Relaxed point defects in ZnAsBa2GaO3 (P21/c)

Each is one defect in a periodic cell, named by the atoms that it adds and removes. Nearby atoms may have rearranged, and its site needn't be the most stable one. Unless it was free, the lattice is the bulk crystal's, which may come from another functional.

Zn in place of one As atom (As15Ba32Ga16O48Zn17, charge +2, atomic moments summing to 0.5 μB), relaxed in r2SCAN:
128
Lattice="0 11.8206 0 0.2863 5.9103 -11.618 -17.0798 0 -0.1116" pbc="T T T"
O -4.769 10.13 -11.635
O -4.765 16.041 -11.627
O -11.779 10.678 -11.292
O -11.949 16.622 -11.234
Ga -11.335 6.265 -10.37
Ga -11.293 12.158 -10.365
Zn -15.807 5.911 -10.26
Ba -3.022 6.025 -10.254
Ba -9.729 9.087 -10.256
Ba -3.055 11.929 -10.254
Ba -9.752 15.005 -10.251
O -9.49 6.092 -10.217
Ba -6.847 6.121 -10.197
Ba -13.536 9.031 -10.197
As -1.283 8.997 -10.2
O -7.121 9.056 -10.248
As -15.32 11.855 -10.245
O -9.443 12.024 -10.197
Ba -6.839 12.029 -10.197
As -1.276 14.734 -10.203
Ba -13.566 14.831 -10.181
O -7.133 14.985 -10.244
Ga -5.267 9.192 -10.082
Ga -5.279 15.112 -10.076
O -4.779 7.708 -9.164
O -4.8 13.626 -9.151
O -11.864 7.182 -8.82
Zn -16.836 10.405 -8.801
O -11.802 13.092 -8.818
O -4.832 4.645 -8.729
Zn 0.172 7.634 -8.706
O -4.843 10.545 -8.721
Zn 0.198 13.229 -8.702
Zn 0.199 15.997 -8.673
O -11.844 10.028 -8.387
O -11.887 15.927 -8.375
Ga -11.384 8.533 -7.47
Ga -11.383 14.449 -7.458
As -1.146 5.884 -7.422
Ba -9.813 5.698 -7.347
O -7.193 5.718 -7.346
Ba -13.63 5.786 -7.268
O -9.527 8.639 -7.313
Ba -6.907 8.656 -7.29
As -15.367 8.845 -7.342
Ba -3.1 8.758 -7.342
Ba -9.803 11.615 -7.341
O -7.187 11.627 -7.333
Ba -13.607 11.715 -7.283
As -1.329 11.786 -7.28
O -9.529 14.586 -7.3
Ba -6.915 14.562 -7.289
As -15.372 14.708 -7.335
Ba -3.102 14.659 -7.34
Ga -5.343 5.573 -7.181
Ga -5.333 11.486 -7.169
O -4.827 7.051 -6.27
O -4.838 12.965 -6.244
Zn -16.853 4.425 -5.901
Zn -16.895 7.398 -5.909
O -11.887 7.597 -5.919
Zn -16.921 10.355 -5.912
O -11.873 13.509 -5.907
O -4.903 4.221 -5.826
O -4.9 10.13 -5.816
Zn 0.106 13.284 -5.807
O -11.952 4.767 -5.486
O -11.917 10.665 -5.476
Ga -11.453 6.245 -4.561
Ga -11.447 12.155 -4.553
Ba -3.15 6.015 -4.467
As -15.458 11.854 -4.458
As -1.363 2.991 -4.392
Ba -13.691 3.062 -4.381
Ba -9.874 3.172 -4.444
O -7.257 3.152 -4.439
As -15.455 5.942 -4.414
O -9.601 6.107 -4.398
Ba -6.977 6.116 -4.39
As -1.369 8.895 -4.39
Ba -13.684 8.98 -4.388
Ba -9.872 9.075 -4.45
O -7.257 9.062 -4.434
Ba -3.154 11.926 -4.428
O -9.593 12.03 -4.374
Ba -6.975 12.029 -4.387
Ga -5.404 3.286 -4.272
Ga -5.404 9.194 -4.268
O -4.916 1.801 -3.353
O -4.912 7.703 -3.362
Zn -16.962 1.492 -3.033
Zn -16.99 4.444 -3.017
O -11.943 7.189 -3.012
Zn -16.94 10.33 -3.032
O -11.964 13.083 -3.001
O -4.967 4.647 -2.924
Zn 0.034 7.359 -2.922
O -4.967 10.549 -2.91
O -11.995 4.111 -2.585
O -12.02 10.031 -2.553
Ga -11.525 2.626 -1.656
Ga -11.523 8.534 -1.659
Ba -3.241 2.85 -1.551
O -9.672 2.745 -1.482
Ba -7.053 2.744 -1.485
As -15.507 2.945 -1.519
Ba -9.946 5.697 -1.541
O -7.335 5.707 -1.547
Ba -13.752 5.808 -1.484
As -1.475 5.867 -1.503
O -9.673 8.683 -1.485
Ba -7.058 8.656 -1.478
Ba -3.249 8.745 -1.548
As -15.52 8.798 -1.544
Ba -9.951 11.615 -1.544
O -7.335 11.623 -1.533
Ba -13.791 11.716 -1.5
Ga -5.482 5.576 -1.372
Ga -5.484 11.483 -1.361
As -1.295 11.807 -1.354
O -4.982 1.148 -0.455
O -5.009 7.064 -0.449
O -12.047 1.704 -0.104
Zn -17.045 4.489 -0.129
O -12.014 7.606 -0.098
Zn -0.018 10.081 -0.056
Zn -0.041 1.726 -0.007
Zn -0.024 7.316 -0.023

Zn in place of one As atom (As15Ba32Ga16O48Zn17, charge -2, atomic moments summing to 0.5 μB), loosely relaxed in r2SCAN:
128
Lattice="0 11.8206 0 0.2863 5.9103 -11.618 -17.0798 0 -0.1116" pbc="T T T"
Zn -16.639 7.427 -11.626
O -4.825 10.138 -11.602
O -4.763 16.05 -11.6
Zn -16.557 16.231 -11.626
O -11.768 10.595 -11.315
Ga -11.3 12.075 -10.352
Zn -15.108 5.933 -10.28
Ga -11.782 6.078 -10.301
As -15.379 11.844 -10.261
Ba -13.558 14.79 -10.275
O -9.802 5.925 -10.219
Ba -2.963 6.013 -10.232
Ba -6.889 6.105 -10.154
Ba -9.861 8.944 -10.234
As -1.286 8.928 -10.193
Ba -13.568 8.991 -10.193
O -7.145 8.98 -10.225
Ba -3.016 11.92 -10.233
O -9.442 11.957 -10.165
Ba -6.865 11.995 -10.159
As -1.256 14.782 -10.208
Ba -9.778 14.943 -10.233
O -7.121 14.979 -10.237
Ga -5.285 9.156 -10.058
Ga -5.264 15.096 -10.059
O -4.804 7.677 -9.125
O -4.808 13.616 -9.116
Zn -16.674 7.388 -8.972
Zn -16.681 16.262 -8.955
O -11.798 13.111 -8.86
O -4.87 4.648 -8.711
O -11.762 7.325 -8.726
Zn 0.184 10.348 -8.71
O -4.895 10.53 -8.691
Zn 0.176 13.301 -8.723
O -11.888 15.945 -8.467
O -11.825 10.123 -8.429
Ga -11.425 14.473 -7.482
Ba -9.906 5.742 -7.389
O -7.216 5.763 -7.36
As -1.237 5.88 -7.367
Ga -11.401 8.654 -7.405
As -15.402 14.721 -7.365
Ba -13.64 5.852 -7.32
Ba -6.925 8.698 -7.256
Ba -3.057 8.752 -7.344
As -15.415 8.892 -7.325
Ba -9.874 11.655 -7.264
O -7.184 11.667 -7.268
Ba -13.628 11.771 -7.289
As -1.346 11.796 -7.275
O -9.548 14.638 -7.323
Ba -6.926 14.57 -7.271
Ba -3.061 14.686 -7.338
Ga -5.36 5.604 -7.17
O -9.524 8.757 -7.231
Ga -5.325 11.506 -7.13
O -4.867 7.071 -6.227
O -4.831 12.991 -6.213
Zn -16.909 4.411 -5.977
O -11.893 13.523 -5.969
Zn 0.124 7.403 -5.871
O -11.884 7.627 -5.892
Zn -16.929 10.357 -5.905
O -4.96 4.234 -5.806
O -4.898 10.144 -5.782
Zn 0.121 13.301 -5.818
O -11.921 10.635 -5.618
O -11.937 4.797 -5.51
Ba -9.987 3.075 -4.461
As -15.486 5.923 -4.49
Ba -3.138 6.012 -4.453
Ga -11.489 6.273 -4.536
Ba -13.692 3.031 -4.448
As -1.392 2.987 -4.39
O -7.286 3.125 -4.417
O -9.62 6.121 -4.366
Ba -7.001 6.108 -4.366
As -1.402 8.897 -4.39
Ba -13.724 8.951 -4.433
Ba -9.862 8.998 -4.386
O -7.227 9.045 -4.395
As -15.496 11.865 -4.431
Ba -3.127 11.934 -4.403
Ga -11.489 11.796 -4.277
O -9.615 11.923 -4.323
Ba -7.005 12.011 -4.341
Ga -5.428 3.279 -4.249
Ga -5.375 9.194 -4.23
O -4.942 1.803 -3.312
O -4.9 7.703 -3.314
Zn -16.986 4.451 -3.043
O -11.978 7.291 -3.026
Zn 0.051 7.352 -2.962
Zn -16.99 10.338 -2.99
O -11.969 13.133 -3.047
Zn 0.06 1.505 -2.868
O -5.016 4.646 -2.898
O -11.857 10.23 -2.888
O -4.989 10.565 -2.873
O -11.991 4.135 -2.622
Ga -11.57 2.648 -1.658
As -15.537 2.985 -1.555
As -15.541 8.777 -1.61
O -9.698 2.735 -1.477
Ba -7.083 2.778 -1.464
Ba -3.207 2.855 -1.512
Ba -13.747 5.837 -1.513
Ba -10.039 5.808 -1.542
O -7.349 5.759 -1.518
As -1.48 5.876 -1.51
Ba -7.062 8.679 -1.457
O -9.677 8.752 -1.524
Ba -3.184 8.767 -1.508
Ga -11.569 8.86 -1.507
Ba -13.821 11.735 -1.536
O -7.324 11.656 -1.454
Ba -9.967 11.702 -1.383
As -1.359 11.799 -1.398
Ga -5.494 5.602 -1.345
Ga -5.468 11.51 -1.316
O -4.989 1.176 -0.398
O -5.004 7.076 -0.41
O -12.087 1.629 -0.178
O -11.938 7.455 -0.158
O -12.002 10.208 -0.167
Zn -0.021 4.419 -0.013
Zn -0.038 7.387 -0.031

Zn in place of one Ga atom (As16Ba32Ga15O48Zn17, charge -1), loosely relaxed in r2SCAN:
128
Lattice="0 11.8206 0 0.2863 5.9103 -11.618 -17.0798 0 -0.1116" pbc="T T T"
Zn -16.764 10.343 -11.728
Zn -16.77 16.251 -11.726
O -4.786 10.147 -11.616
O -4.756 16.052 -11.615
O -11.704 16.29 -11.54
O -11.776 10.638 -11.312
Zn -11.368 6.039 -10.368
Ga -11.305 12.108 -10.353
As -15.33 5.931 -10.252
Ba -9.799 8.933 -10.276
O -9.386 5.986 -10.214
Ba -2.992 6.014 -10.242
Ba -6.819 6.084 -10.186
Ba -13.525 8.92 -10.217
As -1.242 8.895 -10.198
O -7.123 9.029 -10.241
As -15.329 11.845 -10.25
Ba -3 11.916 -10.245
O -9.451 12.005 -10.177
Ba -6.847 12.002 -10.187
Ba -13.575 14.836 -10.207
As -1.245 14.803 -10.198
O -7.077 14.927 -10.234
Ba -9.694 14.98 -10.202
Ga -5.267 9.18 -10.071
Ga -5.227 15.08 -10.071
O -4.77 7.707 -9.137
O -4.758 13.601 -9.13
Zn -16.84 4.432 -8.821
O -11.8 7.194 -8.794
Zn -16.837 10.343 -8.824
O -11.811 13.069 -8.819
O -4.825 4.624 -8.703
Zn 0.197 7.382 -8.719
O -4.846 10.541 -8.71
Zn 0.195 13.286 -8.721
O -11.861 10.034 -8.4
O -11.875 15.919 -8.435
Ga -11.393 8.534 -7.475
Ga -11.39 14.444 -7.484
Ba -9.84 5.724 -7.388
O -7.183 5.706 -7.327
Ba -13.623 5.827 -7.312
As -1.317 5.874 -7.297
O -9.528 8.68 -7.297
Ba -6.922 8.656 -7.28
As -15.41 8.832 -7.346
Ba -3.072 8.757 -7.337
Ba -9.827 11.57 -7.339
O -7.187 11.624 -7.331
Ba -13.643 11.701 -7.299
As -1.318 11.781 -7.294
O -9.531 14.59 -7.308
Ba -6.901 14.565 -7.279
As -15.411 14.744 -7.345
Ba -3.061 14.663 -7.332
Ga -5.328 5.576 -7.161
Ga -5.333 11.488 -7.161
O -4.856 7.062 -6.234
O -4.857 12.971 -6.231
Zn -16.916 4.43 -5.916
O -11.886 7.612 -5.912
Zn -16.913 10.34 -5.915
O -11.889 13.515 -5.94
O -4.902 4.216 -5.805
Zn 0.122 7.39 -5.818
O -4.916 10.126 -5.804
Zn 0.124 13.297 -5.815
O -11.932 4.766 -5.521
O -11.931 10.676 -5.52
Ga -11.483 6.243 -4.551
Ga -11.458 12.143 -4.565
As -1.391 2.986 -4.386
Ba -13.712 3.071 -4.416
O -7.261 3.147 -4.43
Ba -9.907 3.186 -4.447
As -15.484 5.946 -4.444
Ba -3.147 6.016 -4.433
O -9.61 6.105 -4.391
Ba -6.995 6.114 -4.383
As -1.389 8.897 -4.388
Ba -13.691 8.96 -4.375
Ba -9.957 9.064 -4.356
O -7.273 9.057 -4.405
As -15.48 11.855 -4.437
Ba -3.143 11.927 -4.434
O -9.599 12.033 -4.404
Ba -6.992 12.02 -4.374
Ga -5.407 3.28 -4.255
Ga -5.415 9.189 -4.251
O -4.928 1.798 -3.326
O -4.931 7.705 -3.326
O -11.965 13.14 -3.073
Zn -16.982 4.441 -3.015
O -11.957 7.224 -3.038
Zn -16.98 10.353 -3.015
Zn 0.054 1.481 -2.91
O -4.998 4.645 -2.898
Zn 0.053 7.39 -2.911
O -4.976 10.551 -2.901
O -11.982 10.085 -2.686
O -12.004 4.153 -2.624
Ga -11.56 2.667 -1.679
O -9.687 2.772 -1.516
Ba -7.062 2.776 -1.47
As -15.549 2.937 -1.539
Ba -3.216 2.858 -1.527
Ba -10.028 5.82 -1.541
O -7.347 5.761 -1.529
Ba -13.751 5.851 -1.505
As -1.459 5.88 -1.486
Ba -7.066 8.692 -1.452
As -15.55 8.842 -1.533
Ba -3.211 8.76 -1.53
Ba -13.764 11.743 -1.519
Ba -9.95 11.703 -1.481
O -7.31 11.659 -1.532
As -1.459 11.79 -1.483
Ga -5.491 5.609 -1.359
O -9.697 8.773 -1.402
Ga -11.578 8.858 -1.392
Ga -5.457 11.512 -1.358
O -4.98 1.17 -0.424
O -4.999 7.08 -0.42
O -12.063 1.657 -0.207
O -12.024 7.542 -0.108
Zn -0.015 1.482 -0.009
Zn -0.016 7.387 -0.006

Ga in place of one O atom (As16Ba32Ga17O47Zn16, charge +1), loosely relaxed in r2SCAN:
128
Lattice="0 11.8206 0 0.2863 5.9103 -11.618 -17.0798 0 -0.1116" pbc="T T T"
O -4.774 10.124 -11.629
O -4.726 16.051 -11.628
O -11.742 16.55 -11.31
Ga -12.571 10.601 -10.537
Ga -11.297 6.21 -10.361
As -15.534 5.675 -10.251
Ba -2.985 5.994 -10.256
Ba -9.658 8.98 -10.282
O -9.327 12.294 -10.319
Ga -11.181 12.444 -10.348
Ba -6.779 6.115 -10.198
O -9.433 6.189 -10.178
As -1.201 8.847 -10.197
O -7.107 9.035 -10.242
As -15.176 11.693 -10.248
Ba -2.995 11.877 -10.247
Ba -6.772 12.067 -10.208
As -1.242 14.663 -10.202
Ba -13.52 14.884 -10.183
O -7.072 15.026 -10.25
Ba -9.651 15.112 -10.243
Ba -14.075 8.289 -10.075
Ga -5.249 9.181 -10.078
Ga -5.22 15.114 -10.074
O -4.77 13.617 -9.156
O -4.767 7.702 -9.147
O -11.869 7.159 -8.843
Zn -16.797 10.268 -8.804
Zn -16.789 13.226 -8.832
O -4.808 4.644 -8.71
Zn 0.089 7.259 -8.661
O -4.856 10.539 -8.715
O -11.633 13.321 -8.721
O -12.081 10.008 -8.608
Zn 0.119 16.104 -8.642
O -11.811 4.264 -8.374
Ga -11.478 8.573 -7.585
O -9.631 8.835 -7.455
O -7.157 5.769 -7.355
Ba -9.813 11.696 -7.376
Ga -11.33 14.625 -7.382
Ba -9.787 5.783 -7.331
As -1.389 5.811 -7.263
Ba -6.908 8.673 -7.294
As -15.462 8.753 -7.261
Ba -3.075 8.752 -7.34
O -7.205 11.641 -7.339
Ba -13.64 11.797 -7.295
As -1.253 11.756 -7.327
Ba -6.888 14.609 -7.28
Ba -3.081 14.636 -7.341
As -15.392 14.706 -7.309
Ga -5.3 5.609 -7.173
Ba -13.662 5.751 -7.243
Ga -5.347 11.495 -7.175
O -9.479 14.783 -7.17
O -4.848 7.087 -6.224
O -4.864 12.974 -6.246
O -11.872 7.644 -5.988
Zn -16.933 13.26 -5.904
O -11.85 13.594 -5.878
O -4.913 4.232 -5.813
Zn 0.132 4.38 -5.796
Zn 0.054 7.332 -5.777
O -4.912 10.134 -5.829
Zn 0.14 10.311 -5.773
O -11.902 10.731 -5.595
O -11.937 4.784 -5.436
Ga -11.448 6.31 -4.592
Ga -11.454 12.186 -4.576
Ba -9.88 9.136 -4.509
O -7.257 9.061 -4.482
Ba -3.15 11.906 -4.46
As -1.396 2.942 -4.393
Ba -9.869 3.206 -4.388
O -7.245 3.154 -4.408
As -15.514 5.886 -4.444
Ba -3.147 6.001 -4.414
Ba -6.949 6.13 -4.396
O -9.59 6.187 -4.422
As -1.416 8.868 -4.378
Ba -13.704 9.002 -4.437
As -15.469 11.808 -4.422
O -9.597 12.038 -4.406
Ba -6.963 12.04 -4.388
Ba -13.703 3.057 -4.345
Ga -5.386 3.278 -4.261
Ga -5.4 9.183 -4.283
O -4.916 1.787 -3.339
O -4.946 7.704 -3.333
O -11.951 7.263 -3.065
Zn -16.994 4.36 -3.001
Zn -16.99 10.302 -3.019
O -11.939 13.146 -3.02
O -4.961 4.632 -2.905
Zn 0.046 7.356 -2.918
O -4.991 10.542 -2.922
Zn 0.047 13.252 -2.915
O -11.976 10.122 -2.683
O -11.996 4.194 -2.437
Ga -11.499 8.657 -1.72
Ga -11.562 2.641 -1.603
O -7.322 5.724 -1.56
Ba -9.91 5.836 -1.585
Ba -13.865 5.869 -1.602
O -9.638 8.761 -1.589
Ba -9.934 11.666 -1.572
As -15.541 2.831 -1.521
Ba -7.032 2.751 -1.488
Ba -3.208 2.832 -1.534
As -1.406 5.834 -1.458
Ba -7.022 8.69 -1.496
Ba -3.225 8.725 -1.533
As -15.536 8.792 -1.55
O -7.307 11.645 -1.529
Ba -13.775 11.695 -1.495
As -1.511 11.725 -1.527
O -9.691 2.79 -1.425
Ga -5.466 5.581 -1.371
Ga -5.445 11.504 -1.374
O -4.987 1.161 -0.426
O -4.995 7.054 -0.43
O -11.986 7.71 -0.205
Zn -0.097 1.368 -0.056
O -12.023 1.605 -0.115
Zn -16.997 4.355 -0.114
Zn -17.027 7.318 -0.116
Zn -0.091 10.193 -0.071

Ga in place of one O atom (As16Ba32Ga17O47Zn16, charge +3), loosely relaxed in r2SCAN:
128
Lattice="0 11.8206 0 0.2863 5.9103 -11.618 -17.0798 0 -0.1116" pbc="T T T"
O -11.751 7.708 -11.669
O -4.757 10.124 -11.632
O -4.731 16.035 -11.631
O -11.757 16.635 -11.317
O -9.373 11.953 -10.489
Ga -11.128 12.381 -10.534
Ga -11.281 6.303 -10.402
O -7.093 9.022 -10.257
Ba -9.617 9.07 -10.312
O -7.1 14.979 -10.263
Ba -9.676 15.153 -10.272
As -15.459 5.762 -10.221
Ba -3.002 5.991 -10.241
Ba -6.775 6.128 -10.214
O -9.436 6.185 -10.197
Ba -13.977 8.38 -10.206
As -1.199 8.864 -10.181
Ba -2.988 11.891 -10.243
Ba -6.755 12.046 -10.238
As -1.17 14.681 -10.191
Ba -13.53 14.92 -10.185
Ga -5.236 9.178 -10.085
As -15.232 11.7 -10.144
Ga -5.243 15.101 -10.085
Ga -12.92 11.114 -9.886
O -4.761 7.699 -9.151
O -4.764 13.614 -9.167
O -11.882 7.186 -8.85
O -11.644 13.163 -8.847
O -4.83 4.634 -8.725
Zn 0.126 7.295 -8.655
Zn -16.832 10.232 -8.731
O -4.846 10.54 -8.729
Zn 0.204 13.3 -8.596
Zn 0.172 16.159 -8.63
O -12.256 10.031 -8.507
O -11.842 15.981 -8.383
Ga -11.511 8.572 -7.578
O -9.683 8.887 -7.498
Ga -11.351 14.503 -7.452
Ba -9.798 5.748 -7.359
O -7.178 5.759 -7.369
O -7.204 11.635 -7.37
Ba -9.803 11.671 -7.353
As -1.353 5.825 -7.268
Ba -6.903 8.666 -7.311
Ba -3.087 8.746 -7.335
As -15.406 8.754 -7.276
As -1.264 11.758 -7.298
Ba -6.876 14.584 -7.299
Ba -3.093 14.643 -7.343
As -15.386 14.72 -7.274
O -9.502 14.661 -7.267
Ga -5.317 5.597 -7.188
Ba -13.649 5.747 -7.246
Ga -5.344 11.489 -7.187
Ba -13.824 11.81 -6.976
O -4.861 12.967 -6.255
O -4.857 7.075 -6.242
O -11.886 7.637 -5.993
O -11.873 13.545 -5.914
O -4.906 4.231 -5.828
Zn 0.132 4.4 -5.776
Zn 0.102 7.342 -5.788
O -4.909 10.131 -5.839
Zn 0.142 10.298 -5.751
Zn 0.109 13.28 -5.735
O -11.921 10.71 -5.556
O -11.92 4.763 -5.412
Ga -11.436 6.312 -4.621
Ga -11.438 12.167 -4.569
Ba -9.823 3.16 -4.474
O -9.576 6.209 -4.481
Ba -9.853 9.123 -4.536
O -7.249 9.055 -4.49
Ba -3.154 11.906 -4.455
As -1.409 2.965 -4.377
O -7.238 3.155 -4.436
As -15.476 5.899 -4.432
Ba -3.146 6.006 -4.432
Ba -6.918 6.126 -4.424
As -1.398 8.858 -4.376
Ba -13.716 8.977 -4.417
O -9.586 12.048 -4.428
Ba -6.937 12.031 -4.4
Ba -13.679 3.086 -4.324
Ga -5.377 3.276 -4.278
Ga -5.392 9.182 -4.291
As -15.531 11.814 -4.335
O -4.916 1.786 -3.349
O -4.927 7.703 -3.347
O -11.95 7.228 -3.07
Zn -16.977 4.385 -3.03
Zn -16.991 7.377 -3.047
O -11.935 13.14 -3.025
O -4.931 4.622 -2.918
Zn 0.045 10.287 -2.865
O -4.974 10.534 -2.925
Zn -0.011 13.276 -2.874
O -11.96 10.092 -2.668
O -12.032 4.209 -2.285
Ga -11.471 8.599 -1.767
Ga -11.493 2.608 -1.653
Ba -9.824 5.783 -1.72
O -7.285 5.716 -1.59
Ba -13.88 5.885 -1.575
O -9.628 8.709 -1.573
Ba -9.882 11.631 -1.597
O -9.641 2.73 -1.51
Ba -6.998 2.735 -1.509
As -15.542 2.85 -1.53
Ba -3.223 2.825 -1.532
Ba -7.003 8.667 -1.51
Ba -3.228 8.727 -1.537
As -15.504 8.817 -1.523
O -7.299 11.622 -1.542
Ba -13.759 11.682 -1.516
As -1.512 11.736 -1.486
Ga -5.438 5.573 -1.387
As -1.356 5.845 -1.439
Ga -5.441 11.485 -1.374
O -4.982 1.147 -0.432
O -4.969 7.043 -0.44
Zn -17.051 4.295 -0.15
Zn -17.051 7.402 -0.174
O -11.99 7.686 -0.217
Zn -0.091 1.373 -0.024
Zn -0.037 10.259 -0.044

Ga in place of one O atom (As16Ba32Ga17O47Zn16, charge -1), loosely relaxed in r2SCAN:
128
Lattice="0 11.8206 0 0.2863 5.9103 -11.618 -17.0798 0 -0.1116" pbc="T T T"
O -4.73 10.153 -11.6
Zn 0.241 13.32 -11.6
O -4.74 16.06 -11.609
Zn 0.223 16.258 -11.609
O -11.73 16.385 -11.313
Ga -11.258 12.094 -10.392
Ga -11.265 6.061 -10.349
O -7.078 9.024 -10.256
As -15.345 11.844 -10.271
O -7.064 14.948 -10.255
As -15.407 5.867 -10.242
Ba -2.997 6.014 -10.241
Ba -6.815 6.066 -10.173
Ba -9.642 8.855 -10.207
As -1.246 8.883 -10.199
Ba -2.979 11.912 -10.229
Ba -6.784 12.02 -10.182
Ba -13.541 14.83 -10.191
As -1.294 14.799 -10.184
Ba -9.698 14.937 -10.207
O -9.404 5.979 -10.107
Ba -13.858 8.658 -10.067
Ga -5.226 9.171 -10.073
O -9.368 12.133 -10.146
Ga -5.214 15.083 -10.07
O -4.775 7.693 -9.125
O -4.76 13.603 -9.124
O -11.81 7.076 -8.851
O -11.754 13.078 -8.816
O -4.842 4.63 -8.703
Zn 0.145 7.352 -8.699
Zn 0.195 10.372 -8.722
O -4.836 10.535 -8.7
Zn 0.19 13.266 -8.734
Zn 0.194 16.214 -8.689
O -11.908 9.954 -8.585
O -11.862 15.91 -8.388
Ga -11.426 8.522 -7.563
Ga -11.363 14.437 -7.457
O -9.544 8.7 -7.407
Ba -9.808 11.577 -7.381
Ba -13.614 11.711 -7.368
O -7.184 5.706 -7.292
As -1.368 5.869 -7.298
Ba -6.902 8.643 -7.278
Ba -3.076 8.76 -7.338
As -15.494 8.859 -7.308
O -7.183 11.603 -7.323
As -1.345 11.792 -7.284
O -9.508 14.569 -7.258
Ba -6.903 14.571 -7.284
As -15.423 14.736 -7.34
Ba -3.072 14.661 -7.332
Ba -9.888 5.719 -7.217
Ba -13.604 5.805 -7.24
Ga -5.329 11.483 -7.15
Ga -5.326 5.577 -7.149
O -4.859 7.068 -6.223
O -4.878 12.974 -6.219
O -11.918 7.653 -6.031
O -11.915 13.521 -5.923
O -4.876 4.221 -5.804
Zn 0.115 4.406 -5.838
Zn 0.041 7.414 -5.827
O -4.91 10.123 -5.802
Zn 0.125 10.374 -5.782
Zn 0.124 13.304 -5.815
O -11.906 4.754 -5.552
O -11.943 10.723 -5.523
Ga -11.471 12.201 -4.564
O -7.214 3.14 -4.454
As -15.581 5.955 -4.499
Ba -13.665 8.997 -4.465
Ba -9.993 8.958 -4.497
As -1.426 2.983 -4.4
Ba -13.684 3.107 -4.362
Ba -9.822 3.111 -4.415
Ba -3.142 6.018 -4.431
Ba -6.968 6.097 -4.366
As -1.451 8.923 -4.391
O -7.264 9.033 -4.441
As -15.481 11.88 -4.444
Ba -3.159 11.926 -4.429
O -9.617 12.025 -4.412
Ba -7 12 -4.376
Ga -5.363 3.26 -4.27
O -9.593 6.069 -4.309
Ga -5.406 9.172 -4.259
Ga -11.494 5.903 -4.173
O -4.922 1.784 -3.313
O -4.93 7.696 -3.314
O -11.944 7.403 -3.088
O -11.939 13.281 -3.044
Zn 0.047 1.507 -2.906
Zn 0.044 4.428 -2.912
O -4.954 4.63 -2.899
Zn -0.023 7.447 -2.932
Zn 0.047 10.421 -2.937
O -4.989 10.538 -2.902
O -11.857 4.613 -2.773
O -11.989 10.14 -2.61
O -9.539 2.595 -1.701
Ba -14.103 6.184 -1.705
Ga -11.537 8.675 -1.611
As -15.635 8.945 -1.551
Ba -9.925 11.649 -1.575
Ga -11.405 2.728 -1.524
Ba -6.99 2.757 -1.491
As -15.558 2.941 -1.543
Ba -3.186 2.863 -1.525
O -7.255 5.749 -1.518
Ba -9.801 5.911 -1.497
As -1.467 5.896 -1.486
O -9.655 8.722 -1.484
Ba -7.022 8.709 -1.473
Ba -3.205 8.77 -1.523
O -7.29 11.624 -1.51
Ba -13.718 11.767 -1.48
As -1.513 11.797 -1.494
Ga -5.406 5.613 -1.357
Ga -5.435 11.516 -1.357
O -4.968 1.174 -0.418
O -4.955 7.09 -0.406
Ga -12.419 4.379 -0.169
O -12.013 7.59 -0.163
O -11.842 1.406 -0.095
Zn -17.05 4.427 -0.123
Zn -0.044 1.466 -0.039
